Relaxed structures from a DFT study of Ru(C6H6)(chd) adsorbed on Ru/Si-terminated CsCl-type RuSi(110)

They can include metastable forms and reference structures, such as a clean host or a free molecule. Learned potentials proposed many of the starting structures, and made any amorphous part.

A slab (C12H14Ru57Si56), relaxed in rev-vdW-DF2 with the first 56 atoms held:
139
Lattice="14.3579 0 0 -4.786 11.8446 0 0 0 27.5" pbc="T T F"
Si 3.59 0 6
Si 10.768 0 6
Ru 1.196 0.846 6
Ru 8.375 0.846 6
Si 5.982 1.692 6
Si 13.161 1.692 6
Ru 3.59 2.538 6
Ru 10.768 2.538 6
Si 1.196 3.384 6
Si 8.375 3.384 6
Ru -1.196 4.23 6
Ru 5.982 4.23 6
Si 3.59 5.076 6
Si 10.768 5.076 6
Ru 1.196 5.922 6
Ru 8.375 5.922 6
Si -1.196 6.768 6
Si 5.982 6.768 6
Ru 3.59 7.614 6
Ru 10.768 7.614 6
Si 1.197 8.46 6
Si 8.375 8.46 6
Ru -1.196 9.306 6
Ru 5.982 9.306 6
Si -3.59 10.152 6
Si 3.59 10.152 6
Ru 1.197 10.999 6
Ru 8.375 10.999 6
Si 0 0 8.072
Si 7.179 0 8.072
Ru 4.786 0.846 8.072
Ru 11.965 0.846 8.072
Si 2.393 1.692 8.072
Si 9.572 1.692 8.072
Ru 0 2.538 8.072
Ru 7.179 2.538 8.072
Si 4.786 3.384 8.072
Si 11.965 3.384 8.072
Ru 2.393 4.23 8.072
Ru 9.572 4.23 8.072
Si 0 5.076 8.072
Si 7.179 5.076 8.072
Ru -2.393 5.922 8.072
Ru 4.786 5.922 8.072
Si 2.393 6.768 8.072
Si 9.572 6.768 8.072
Ru 0 7.614 8.072
Ru 7.179 7.614 8.072
Si -2.393 8.46 8.072
Si 4.786 8.46 8.072
Ru 2.393 9.306 8.072
Ru 9.572 9.306 8.072
Si 0 10.152 8.072
Si 7.179 10.152 8.072
Ru -2.393 10.999 8.072
Ru 4.786 10.999 8.072
Ru 1.202 0.835 10.096
Ru 8.371 0.841 10.084
Ru 3.582 2.537 10.087
Ru 10.766 2.536 10.083
Ru -1.195 4.229 10.083
Ru 5.983 4.231 10.08
Ru 1.198 5.926 10.084
Ru 8.383 5.923 10.086
Ru 3.594 7.619 10.084
Ru 10.755 7.634 10.106
Ru -1.208 9.314 10.097
Ru 5.989 9.313 10.087
Ru 1.19 10.992 10.086
Ru 8.391 10.979 10.104
Si 3.591 0.003 10.195
Si 10.761 0 10.182
Si 5.982 1.694 10.18
Si 13.155 1.7 10.183
Si 1.197 3.391 10.183
Si 8.373 3.381 10.186
Si 3.591 5.077 10.187
Si 10.768 5.066 10.182
Si -1.191 6.763 10.183
Si 5.98 6.765 10.177
Si 1.202 8.46 10.183
Si 8.373 8.459 10.206
Si -3.588 10.151 10.204
Si 3.589 10.152 10.186
Ru 11.957 0.843 12.117
Ru 4.8 0.859 12.124
Ru 0.003 2.547 12.12
Ru 7.174 2.539 12.121
Ru 2.39 4.24 12.124
Ru 9.572 4.217 12.124
Ru 4.788 5.919 12.121
Ru 11.96 5.914 12.115
Ru 0.009 7.618 12.121
Ru 7.157 7.596 12.123
Ru 2.399 9.303 12.125
Ru 4.776 11.003 12.125
Si 14.342 0.034 12.193
Si 9.549 6.736 12.245
Si -2.371 8.441 12.212
Ru 9.568 9.305 12.191
Ru -2.385 11.009 12.159
Si 7.18 0.006 12.3
Si 2.413 1.719 12.278
Si 9.561 1.685 12.294
Si 4.788 3.392 12.301
Si 11.965 3.377 12.297
Si -0.002 5.086 12.29
Si 7.171 5.064 12.305
Si 2.404 6.775 12.295
Si 4.777 8.452 12.303
Si 7.143 10.142 12.258
Si 0.03 10.166 12.268
H 8.555 9.286 14.947
C 9.641 9.389 14.968
H 9.61 11.586 14.977
C -4.122 10.696 15.074
C -2.695 10.828 15.141
H -2.237 11.818 15.188
H 9.983 7.265 15.329
C 10.452 8.249 15.266
C -1.912 9.669 15.408
C -2.501 8.373 15.456
H -0.839 9.779 15.579
H -1.889 7.493 15.654
Ru -3.562 9.709 16.905
H 8.883 8.119 18.286
H 8.448 10.609 18.275
H 0.951 0.265 18.439
C 9.711 8.788 18.542
C 9.435 10.194 18.494
H -1.613 10.907 18.577
C -3.769 11.029 18.58
C -2.527 10.316 18.701
H 10.982 7.215 19.259
H -1.503 8.567 19.405
C 10.699 8.236 19.555
C -2.413 9.137 19.65
H 10.203 8.145 20.539
H -2.273 9.509 20.683

A slab (C12H14Ru57Si56), relaxed in rev-vdW-DF2 with the first 56 atoms held:
139
Lattice="14.3579 0 0 -4.786 11.8446 0 0 0 27.5" pbc="T T F"
Si 3.59 0 6
Si 10.768 0 6
Ru 1.196 0.846 6
Ru 8.375 0.846 6
Si 5.982 1.692 6
Si 13.161 1.692 6
Ru 3.59 2.538 6
Ru 10.768 2.538 6
Si 1.196 3.384 6
Si 8.375 3.384 6
Ru -1.196 4.23 6
Ru 5.982 4.23 6
Si 3.59 5.076 6
Si 10.768 5.076 6
Ru 1.196 5.922 6
Ru 8.375 5.922 6
Si -1.196 6.768 6
Si 5.982 6.768 6
Ru 3.59 7.614 6
Ru 10.768 7.614 6
Si 1.197 8.46 6
Si 8.375 8.46 6
Ru -1.196 9.306 6
Ru 5.982 9.306 6
Si -3.59 10.152 6
Si 3.59 10.152 6
Ru 1.197 10.999 6
Ru 8.375 10.999 6
Si 0 0 8.072
Si 7.179 0 8.072
Ru 4.786 0.846 8.072
Ru 11.965 0.846 8.072
Si 2.393 1.692 8.072
Si 9.572 1.692 8.072
Ru 0 2.538 8.072
Ru 7.179 2.538 8.072
Si 4.786 3.384 8.072
Si 11.965 3.384 8.072
Ru 2.393 4.23 8.072
Ru 9.572 4.23 8.072
Si 0 5.076 8.072
Si 7.179 5.076 8.072
Ru -2.393 5.922 8.072
Ru 4.786 5.922 8.072
Si 2.393 6.768 8.072
Si 9.572 6.768 8.072
Ru 0 7.614 8.072
Ru 7.179 7.614 8.072
Si -2.393 8.46 8.072
Si 4.786 8.46 8.072
Ru 2.393 9.306 8.072
Ru 9.572 9.306 8.072
Si 0 10.152 8.072
Si 7.179 10.152 8.072
Ru -2.393 10.999 8.072
Ru 4.786 10.999 8.072
Ru 1.193 0.848 10.083
Ru 8.373 0.846 10.079
Ru 3.595 2.539 10.083
Ru 10.773 2.536 10.086
Ru -1.193 4.234 10.084
Ru 5.992 4.228 10.087
Ru 1.203 5.927 10.086
Ru 8.345 5.965 10.124
Ru 3.596 7.618 10.089
Ru 10.767 7.603 10.084
Ru -1.203 9.304 10.085
Ru 6.003 9.279 10.106
Ru 1.196 10.992 10.088
Ru 8.372 10.996 10.09
Si 3.589 0.001 10.185
Si 10.767 0.004 10.183
Si 5.981 1.685 10.186
Si 13.163 1.695 10.187
Si 1.196 3.382 10.186
Si 8.379 3.373 10.182
Si 3.585 5.07 10.179
Si 10.778 5.072 10.183
Si -1.192 6.769 10.186
Si 5.971 6.767 10.206
Si 1.195 8.459 10.184
Si 8.379 8.472 10.207
Si -3.584 10.158 10.178
Si 3.585 10.155 10.184
Ru 4.784 0.841 12.124
Ru 11.966 0.848 12.127
Ru -0.003 2.541 12.124
Ru 7.182 2.517 12.125
Ru 2.389 4.222 12.123
Ru 9.566 4.239 12.112
Ru -2.373 5.912 12.127
Ru 4.766 5.892 12.123
Ru 0 7.619 12.123
Ru 2.388 9.299 12.127
Ru 9.607 9.312 12.121
Ru -2.394 11.009 12.123
Ru 4.78 11.012 12.115
Si 7.161 5.024 12.207
Si 9.626 6.77 12.212
Ru 7.147 7.658 12.226
Si 4.755 8.475 12.232
Si 0.008 0.013 12.304
Si 2.39 1.692 12.297
Si 9.578 1.704 12.302
Si 4.77 3.361 12.303
Si 11.958 3.385 12.294
Si 0.017 5.078 12.293
Si 2.373 6.752 12.306
Si -2.367 8.475 12.302
Si -0.008 10.153 12.298
Si 7.185 10.184 12.256
Si 2.384 11.828 12.292
H 7.684 6.883 13.935
C 7.128 7.592 14.638
H 5.449 6.251 14.904
H 8.909 8.851 15.043
H 4.492 8.702 15.224
C 5.956 7.125 15.341
H 10.026 4.936 15.388
C 7.928 8.519 15.4
H 7.795 3.796 15.49
C 5.058 8.148 16.001
C 9.365 5.115 16.24
C 8.102 4.457 16.303
Ru 7.755 6.669 16.447
H 4.303 7.631 16.613
H 5.694 10.165 16.578
C 7.38 8.83 16.681
C 5.899 9.113 16.853
H 10.714 6.516 17.226
C 9.755 5.998 17.278
H 6.233 4.248 17.395
C 7.218 4.716 17.383
H 8.041 9.373 17.366
H 5.637 9.015 17.918
C 8.847 6.289 18.328
C 7.575 5.639 18.4
H 9.112 7.035 19.079
H 6.885 5.865 19.211

A slab (C12H14Ru57Si56), relaxed in rev-vdW-DF2 with the first 56 atoms held:
139
Lattice="14.3579 0 0 -4.786 11.8446 0 0 0 27.5" pbc="T T F"
Si 3.59 0 6
Si 10.768 0 6
Ru 1.196 0.846 6
Ru 8.375 0.846 6
Si 5.982 1.692 6
Si 13.161 1.692 6
Ru 3.59 2.538 6
Ru 10.768 2.538 6
Si 1.196 3.384 6
Si 8.375 3.384 6
Ru -1.196 4.23 6
Ru 5.982 4.23 6
Si 3.59 5.076 6
Si 10.768 5.076 6
Ru 1.196 5.922 6
Ru 8.375 5.922 6
Si -1.196 6.768 6
Si 5.982 6.768 6
Ru 3.59 7.614 6
Ru 10.768 7.614 6
Si 1.197 8.46 6
Si 8.375 8.46 6
Ru -1.196 9.306 6
Ru 5.982 9.306 6
Si -3.59 10.152 6
Si 3.59 10.152 6
Ru 1.197 10.999 6
Ru 8.375 10.999 6
Si 0 0 8.072
Si 7.179 0 8.072
Ru 4.786 0.846 8.072
Ru 11.965 0.846 8.072
Si 2.393 1.692 8.072
Si 9.572 1.692 8.072
Ru 0 2.538 8.072
Ru 7.179 2.538 8.072
Si 4.786 3.384 8.072
Si 11.965 3.384 8.072
Ru 2.393 4.23 8.072
Ru 9.572 4.23 8.072
Si 0 5.076 8.072
Si 7.179 5.076 8.072
Ru -2.393 5.922 8.072
Ru 4.786 5.922 8.072
Si 2.393 6.768 8.072
Si 9.572 6.768 8.072
Ru 0 7.614 8.072
Ru 7.179 7.614 8.072
Si -2.393 8.46 8.072
Si 4.786 8.46 8.072
Ru 2.393 9.306 8.072
Ru 9.572 9.306 8.072
Si 0 10.152 8.072
Si 7.179 10.152 8.072
Ru -2.393 10.999 8.072
Ru 4.786 10.999 8.072
Ru 1.204 0.846 10.086
Ru 8.377 0.848 10.084
Ru 10.772 2.542 10.084
Ru 3.583 2.55 10.099
Ru -1.19 4.236 10.087
Ru 5.971 4.242 10.099
Ru 1.208 5.912 10.097
Ru 8.37 5.916 10.086
Ru 3.599 7.6 10.1
Ru 10.765 7.611 10.084
Ru -1.198 9.304 10.084
Ru 5.975 9.306 10.087
Ru 1.197 10.998 10.084
Ru 8.375 10.999 10.081
Si 10.77 0.002 10.187
Si 5.987 1.686 10.183
Si 13.161 1.69 10.18
Si 1.195 3.383 10.197
Si 8.382 3.383 10.183
Si 3.591 5.075 10.201
Si 10.769 5.077 10.186
Si -1.201 6.769 10.184
Si 5.983 6.771 10.199
Si 1.191 8.467 10.184
Si 8.376 8.463 10.179
Si -3.591 10.151 10.186
Si 3.59 10.159 10.184
Si -1.196 11.837 10.183
Ru 4.782 0.838 12.118
Ru 11.969 0.846 12.122
Ru -0.014 2.524 12.124
Ru 7.186 2.542 12.118
Ru 9.581 4.227 12.125
Ru 11.958 5.927 12.124
Ru -0.007 7.611 12.121
Ru 7.196 7.629 12.123
Ru 2.397 9.314 12.12
Ru 9.568 9.309 12.121
Ru -2.392 10.987 12.124
Ru 4.784 11.009 12.124
Si 4.799 3.361 12.214
Ru 2.385 4.227 12.164
Ru 4.793 5.928 12.17
Si 2.374 6.794 12.204
Si 7.178 0.008 12.29
Si 2.373 1.665 12.261
Si 9.581 1.699 12.294
Si 11.963 3.379 12.3
Si -0.03 5.064 12.272
Si 7.212 5.089 12.255
Si 9.577 6.776 12.302
Si -2.404 8.455 12.294
Si 4.806 8.487 12.271
Si 0 10.145 12.295
Si 7.183 10.162 12.301
Si 9.567 11.836 12.301
H 1.506 4.399 15.142
C 2.596 4.444 15.129
C 3.265 5.712 15.14
C 4.699 5.765 15.108
H 2.686 6.635 15.059
H 5.212 6.729 15.112
C 3.359 3.264 15.369
C 5.436 4.568 15.353
H 6.522 4.62 15.448
H 2.842 2.309 15.48
C 4.78 3.309 15.46
H 5.354 2.398 15.63
Ru 3.907 4.721 16.957
H 6.033 5.87 18.448
H 2.075 3.207 18.512
H 1.718 5.71 18.517
H 3.847 7.144 18.482
C 2.707 5.266 18.65
C 3.891 6.062 18.631
C 2.943 3.851 18.69
C 5.114 5.312 18.655
H 4.22 2.243 19.311
H 6.138 3.536 19.288
C 3.995 3.275 19.621
C 5.271 4.136 19.603
H 3.581 3.205 20.645
H 5.509 4.51 20.616

A slab (C12H14Ru57Si56), relaxed in rev-vdW-DF2 with the first 56 atoms held:
139
Lattice="14.3579 0 0 -4.786 11.8446 0 0 0 27.5" pbc="T T F"
Si 3.59 0 6
Si 10.768 0 6
Ru 1.196 0.846 6
Ru 8.375 0.846 6
Si 5.982 1.692 6
Si 13.161 1.692 6
Ru 3.59 2.538 6
Ru 10.768 2.538 6
Si 1.196 3.384 6
Si 8.375 3.384 6
Ru -1.196 4.23 6
Ru 5.982 4.23 6
Si 3.59 5.076 6
Si 10.768 5.076 6
Ru 1.196 5.922 6
Ru 8.375 5.922 6
Si -1.196 6.768 6
Si 5.982 6.768 6
Ru 3.59 7.614 6
Ru 10.768 7.614 6
Si 1.197 8.46 6
Si 8.375 8.46 6
Ru -1.196 9.306 6
Ru 5.982 9.306 6
Si -3.59 10.152 6
Si 3.59 10.152 6
Ru 1.197 10.999 6
Ru 8.375 10.999 6
Si 0 0 8.072
Si 7.179 0 8.072
Ru 4.786 0.846 8.072
Ru 11.965 0.846 8.072
Si 2.393 1.692 8.072
Si 9.572 1.692 8.072
Ru 0 2.538 8.072
Ru 7.179 2.538 8.072
Si 4.786 3.384 8.072
Si 11.965 3.384 8.072
Ru 2.393 4.23 8.072
Ru 9.572 4.23 8.072
Si 0 5.076 8.072
Si 7.179 5.076 8.072
Ru -2.393 5.922 8.072
Ru 4.786 5.922 8.072
Si 2.393 6.768 8.072
Si 9.572 6.768 8.072
Ru 0 7.614 8.072
Ru 7.179 7.614 8.072
Si -2.393 8.46 8.072
Si 4.786 8.46 8.072
Ru 2.393 9.306 8.072
Ru 9.572 9.306 8.072
Si 0 10.152 8.072
Si 7.179 10.152 8.072
Ru -2.393 10.999 8.072
Ru 4.786 10.999 8.072
Ru 1.206 0.84 10.095
Ru 8.369 0.839 10.087
Ru 3.602 2.519 10.104
Ru 10.764 2.534 10.084
Ru -1.198 4.226 10.085
Ru 5.975 4.23 10.087
Ru 1.195 5.923 10.083
Ru 8.374 5.922 10.08
Ru 3.591 7.616 10.083
Ru 10.775 7.614 10.086
Ru -1.2 9.315 10.094
Ru 5.986 9.31 10.084
Ru 1.181 11.018 10.105
Ru 8.381 11.004 10.086
Si 3.587 0.001 10.203
Si 10.769 0 10.187
Si 5.984 1.693 10.206
Si 13.156 1.692 10.184
Si 1.191 3.389 10.183
Si 8.377 3.387 10.177
Si 3.589 5.085 10.182
Si 10.767 5.075 10.187
Si -1.197 6.762 10.184
Si 5.985 6.771 10.186
Si 1.202 8.453 10.183
Si 8.375 8.459 10.181
Si -3.591 10.149 10.192
Si 3.596 10.152 10.183
Ru 11.959 0.849 12.125
Ru -0.008 2.534 12.123
Ru 7.2 2.555 12.123
Ru 2.397 4.237 12.115
Ru 9.569 4.233 12.122
Ru 4.785 5.935 12.124
Ru 11.967 5.913 12.124
Ru -0.003 7.605 12.121
Ru 7.184 7.614 12.122
Ru 2.4 9.309 12.118
Ru 9.559 9.295 12.124
Ru 4.795 10.994 12.125
Ru 4.787 0.849 12.19
Si 2.368 1.707 12.215
Si 4.808 3.417 12.244
Si 0.012 10.12 12.199
Ru -2.402 10.985 12.151
Si 7.212 0.01 12.26
Si 9.581 1.701 12.303
Si 11.953 3.378 12.294
Si 0.002 5.067 12.29
Si 7.186 5.088 12.304
Si 2.392 6.774 12.297
Si 9.57 6.762 12.3
Si -2.413 8.434 12.28
Si 4.796 8.468 12.293
Si 7.179 10.147 12.299
Si 9.545 11.831 12.272
C 4.7 0.883 14.992
H 5.769 1.101 14.961
H 0.178 10.549 15.02
C -0.538 11.368 15.111
H -2.292 10.056 15.249
C -1.941 11.088 15.198
C 3.773 1.939 15.271
H 4.135 2.968 15.311
C 1.944 0.315 15.446
C 2.392 1.67 15.469
H 0.89 0.094 15.628
H 1.69 2.482 15.655
Ru 3.595 0.485 16.935
H 5.458 2.201 18.225
H 1.203 11.577 18.317
C 4.988 0.117 18.527
C 4.658 1.513 18.52
H -0.811 10.005 18.564
H -3.076 11.13 18.681
C -0.917 11.087 18.661
C -2.183 11.758 18.769
H 3.329 3.064 19.174
H 1.519 1.645 19.427
C 3.66 2.072 19.517
C 2.456 1.124 19.674
H 4.163 2.235 20.489
H 2.355 0.788 20.723
